Relaxed structures: P63/mmc NiAs(10-10) on P21/m NbSe3(10-1)

3 cells of NiAs(10-10) on 1 of NbSe3(10-1), with [1-210] along [010]; the film is strained by +4.8% and −2.7% in the plane and −0.8% along its normal. The learned potential PET-MAD placed the film on the substrate, for up to three pairs of terminations. DFT then relaxed up to 6 Å on each side of the interface, with the rest of the substrate held and the rest of the film rigid, and the same atoms of each slab alone.

The interface (24 As, 12 Nb, 24 Ni and 36 Se atoms), relaxed in r2SCAN+rVV10:
96
Lattice="3.4961 0 0 0 15.7132 0 0 0 43.2" pbc="T T F"
Se 0.871 10.435 6.632
Se 2.621 0.285 7.434
Se 2.625 3.037 7.432
Se 2.62 13.089 7.561
Se 2.622 5.494 7.681
Se 0.872 8.609 8.146
Nb 2.621 10.558 8.623
Nb 0.873 14.638 8.832
Nb 0.875 4.132 9.118
Se 0.874 1.555 10.032
Se 0.874 11.928 10.036
Se 0.872 6.611 10.313
Se 2.62 14.702 10.818
Se 2.623 4.042 11.103
Se 2.623 9.361 11.103
Nb 2.622 1.464 12.006
Nb 2.622 6.655 12.299
Nb 0.874 10.735 12.511
Se 2.622 12.691 12.955
Se 0.874 0.094 13.433
Se 0.874 8.205 13.592
Se 0.874 2.555 13.704
Se 0.874 5.288 13.719
Se 2.622 10.879 14.498
Se 0.874 13.804 16.117
Se 2.622 3.681 16.895
Se 2.622 6.415 16.91
Se 2.622 0.764 17.023
Se 2.622 8.875 17.181
Se 0.874 11.991 17.66
Nb 2.622 13.948 18.103
Nb 0.874 2.314 18.315
Nb 0.874 7.505 18.609
Se 0.874 4.902 19.465
Se 0.874 15.286 19.561
Se 0.874 9.978 19.779
Se 2.622 2.351 20.281
Se 2.622 7.403 20.576
Se 2.623 12.777 20.678
Nb 2.622 4.8 21.441
Nb 2.622 9.993 21.738
Nb 0.875 14.128 22.197
Se 2.623 0.329 22.502
Se 0.874 3.459 22.91
Se 0.874 5.96 23.023
Se 0.875 11.551 22.996
Se 0.874 8.664 23.223
Se 2.625 14.075 24.306
As 0.88 1.176 25.53
As 0.88 11.282 25.637
As 0.881 6.13 25.762
Ni 2.628 12.706 26.44
Ni 2.628 15.384 26.39
Ni 2.629 7.427 26.741
Ni 2.629 10.105 26.737
Ni 2.629 2.185 26.754
Ni 2.629 4.863 26.763
As 0.881 3.526 27.521
As 0.881 8.741 27.537
As 0.88 14.068 27.469
As 2.629 0.774 28.56
As 2.629 11.511 28.573
As 2.629 6.157 28.691
Ni 0.881 2.196 29.578
Ni 0.881 10.111 29.575
Ni 0.881 12.731 29.636
Ni 0.881 15.29 29.625
Ni 0.881 4.82 29.669
Ni 0.881 7.48 29.666
As 2.629 3.532 30.654
As 2.629 8.77 30.654
As 2.629 14.008 30.654
As 0.881 0.913 31.657
As 0.881 6.151 31.657
As 0.881 11.389 31.657
Ni 2.63 2.211 32.692
Ni 2.627 4.855 32.692
Ni 2.63 7.449 32.692
Ni 2.627 10.092 32.692
Ni 2.63 12.686 32.692
Ni 2.627 15.33 32.692
As 0.881 3.532 33.644
As 0.881 8.77 33.644
As 0.881 14.008 33.644
As 2.627 0.913 34.823
As 2.627 6.151 34.823
As 2.627 11.389 34.823
Ni 0.878 2.283 35.597
Ni 0.879 4.777 35.599
Ni 0.878 7.52 35.597
Ni 0.879 10.015 35.599
Ni 0.878 12.758 35.597
Ni 0.879 15.252 35.599
As 2.628 3.529 36.689
As 2.628 8.767 36.689
As 2.628 14.005 36.689

The slab of P21/m NbSe3(10-1) alone (12 Nb and 36 Se atoms), relaxed in r2SCAN+rVV10:
48
Lattice="3.4961 0 0 0 15.7132 0 0 0 30.72" pbc="T T F"
Se 0.871 10.435 6.683
Se 2.621 0.285 7.485
Se 2.625 3.037 7.482
Se 2.62 13.089 7.611
Se 2.622 5.494 7.731
Se 0.872 8.609 8.196
Nb 2.621 10.558 8.674
Nb 0.873 14.638 8.883
Nb 0.875 4.132 9.169
Se 0.874 1.555 10.082
Se 0.874 11.928 10.087
Se 0.872 6.611 10.364
Se 2.62 14.702 10.869
Se 2.623 4.042 11.153
Se 2.623 9.361 11.154
Nb 2.622 1.464 12.057
Nb 2.622 6.655 12.35
Nb 0.874 10.735 12.562
Se 2.622 12.691 13.005
Se 0.874 0.094 13.484
Se 0.874 8.205 13.642
Se 0.874 2.555 13.755
Se 0.874 5.288 13.77
Se 2.622 10.879 14.548
Se 0.874 13.804 16.168
Se 2.622 3.681 16.946
Se 2.622 6.415 16.961
Se 2.622 0.764 17.073
Se 2.622 8.875 17.232
Se 0.874 11.991 17.71
Nb 2.622 13.948 18.154
Nb 0.874 2.314 18.366
Nb 0.874 7.505 18.659
Se 0.874 4.924 19.565
Se 0.874 15.328 19.574
Se 0.874 9.989 19.843
Se 2.622 2.36 20.357
Se 2.622 7.417 20.644
Se 2.623 12.756 20.634
Nb 2.622 4.835 21.554
Nb 2.622 10.049 21.831
Nb 0.874 14.116 22.06
Se 2.623 0.361 22.552
Se 0.875 3.472 22.997
Se 0.875 11.599 23.12
Se 0.874 5.93 23.244
Se 0.874 8.683 23.234
Se 2.623 14.256 24.06

The strained slab of P63/mmc NiAs(10-10) alone (24 As and 24 Ni atoms), relaxed in r2SCAN+rVV10:
48
Lattice="3.4961 0 0 0 15.7132 0 0 0 25.6" pbc="T T F"
As 0.88 0.913 7.241
As 0.88 6.151 7.241
As 0.88 11.388 7.241
Ni 2.628 2.168 8.347
Ni 2.628 4.897 8.349
Ni 2.628 7.405 8.347
Ni 2.628 10.134 8.349
Ni 2.628 12.643 8.347
Ni 2.628 15.372 8.349
As 0.88 3.532 9.115
As 0.88 8.77 9.115
As 0.88 14.008 9.115
As 2.629 0.914 10.289
As 2.629 6.152 10.289
As 2.629 11.39 10.289
Ni 0.881 2.237 11.28
Ni 0.881 4.829 11.279
Ni 0.881 7.475 11.28
Ni 0.881 10.067 11.279
Ni 0.881 12.713 11.28
Ni 0.881 15.305 11.279
As 2.629 3.534 12.298
As 2.629 8.771 12.298
As 2.629 14.009 12.298
As 0.882 0.915 13.3
As 0.882 6.152 13.3
As 0.882 11.39 13.3
Ni 2.63 2.212 14.335
Ni 2.628 4.856 14.335
Ni 2.63 7.45 14.335
Ni 2.628 10.094 14.335
Ni 2.63 12.688 14.335
Ni 2.628 15.331 14.335
As 0.881 3.534 15.288
As 0.881 8.771 15.288
As 0.881 14.009 15.288
As 2.628 0.914 16.466
As 2.628 6.152 16.466
As 2.628 11.39 16.466
Ni 0.879 2.284 17.241
Ni 0.88 4.778 17.242
Ni 0.879 7.522 17.241
Ni 0.88 10.016 17.242
Ni 0.879 12.759 17.241
Ni 0.88 15.254 17.242
As 2.629 3.53 18.332
As 2.629 8.768 18.332
As 2.629 14.006 18.332
